Relaxed structures: Cu3BiS4

In Cu3BiS4, every S atom was replaced by O or Te. Each began in the structure of Cu3BiS4, and the atoms and the lattice relaxed within its symmetry.

Cu3BiS4 (I-42m), relaxed in r2SCAN (VASP):
{"group": "I-42m", "cell": {"a": 5.469, "c": 10.806}, "sites": [["Bi", "2a", 0, 0, 0], ["Cu", "2b", 0, 0, 0.5], ["Cu", "4d", 0, 0.5, 0.25], ["S", "8i", 0.2212, 0.2212, 0.6384]]}

Cu3BiS4 (I-42m), relaxed in PBEsol (VASP):
{"group": "I-42m", "cell": {"a": 5.423, "c": 10.719}, "sites": [["Bi", "2a", 0, 0, 0], ["Cu", "2b", 0, 0, 0.5], ["Cu", "4d", 0, 0.5, 0.25], ["S", "8i", 0.2195, 0.2195, 0.6394]]}

Cu3BiO4 (I-42m), spin-polarized, unstable to distortion according to a learned potential, relaxed in PBEsol (VASP):
{"group": "I-42m", "cell": {"a": 5.41, "c": 6.307}, "sites": [["Bi", "2a", 0, 0, 0], ["Cu", "2b", 0, 0, 0.5], ["Cu", "4d", 0, 0.5, 0.25], ["O", "8i", 0.206, 0.206, 0.7037]]}

Cu3BiTe4 (I-42m), relaxed in PBEsol (VASP):
{"group": "I-42m", "cell": {"a": 6.068, "c": 12.108}, "sites": [["Bi", "2a", 0, 0, 0], ["Cu", "2b", 0, 0, 0.5], ["Cu", "4d", 0, 0.5, 0.25], ["Te", "8i", 0.2188, 0.2188, 0.64]]}
